Relaxed structures from a DFT study of the aqueous cleavage of the Si-O bond of Si(CH3)3-OH (a cluster model of a low-k organosilicate) by H3PO4; 3 further explicit waters

They can include metastable forms and fragments. Learned potentials proposed many of the starting structures.

The reactants' complex (3 C, 19 H, 8 O, 1 P and 1 Si atoms, singlet), relaxed in B3LYP-D4 in a continuum of water:
32
pbc="F F F"
C 2.74 0.544 -1.712
Si 1.287 -0.59 -1.444
C 0.347 -0.877 -3.027
C 1.778 -2.183 -0.618
O 0.235 0.145 -0.335
O 0.985 0.288 2.16
P -0.077 0.243 3.322
O -0.979 1.532 3.204
O -1.004 -1.009 3.075
O 0.584 0.181 4.64
O -2.005 -0.998 0.655
O -2.695 1.58 1.213
O -0.941 2.502 -0.714
H 3.268 0.74 -0.765
H 2.414 1.51 -2.131
H 3.459 0.094 -2.418
H -0.527 -1.526 -2.856
H -0.01 0.076 -3.451
H 0.992 -1.362 -3.779
H 0.894 -2.809 -0.413
H 2.291 -1.989 0.338
H 2.462 -2.759 -1.262
H -0.154 1.037 -0.566
H 0.656 0.245 1.203
H -1.647 1.569 2.448
H -1.426 -1.08 2.16
H -2.355 -1.789 0.218
H -1.202 -0.713 0.15
H -3.605 1.842 1.421
H -2.725 0.627 0.959
H -1.681 2.319 -0.091
H -1.358 2.61 -1.583

The products' complex (3 C, 19 H, 8 O, 1 P and 1 Si atoms, singlet), relaxed in B3LYP-D4 in a continuum of water:
32
pbc="F F F"
C -0.175 2.171 1.123
Si -1.272 1.084 0.088
C -0.904 1.236 -1.727
C -3.073 1.337 0.461
O 1.262 -1.424 -2.907
O 1.388 -1.022 -0.198
P 0.229 -1.523 0.606
O 0.558 -1.782 2.111
O -0.321 -2.913 0.153
O -0.98 -0.532 0.551
O -0.853 -3.023 -2.356
O 3.269 0.573 0.971
O 1.904 0.073 3.259
H 0.888 1.98 0.913
H -0.353 2.003 2.197
H -0.382 3.232 0.903
H -1.456 0.478 -2.305
H 0.171 1.115 -1.931
H -1.211 2.232 -2.088
H -3.373 2.365 0.2
H -3.281 1.181 1.532
H -3.699 0.64 -0.119
H 1.027 -0.585 -3.333
H 2.481 0.353 2.499
H 1.069 -1.031 2.595
H -0.576 -2.975 -0.841
H -1.688 -2.576 -2.565
H -0.137 -2.423 -2.696
H 2.65 -0.014 0.473
H 4.131 0.132 0.928
H 1.342 0.84 3.451
H 1.366 -1.202 -1.95
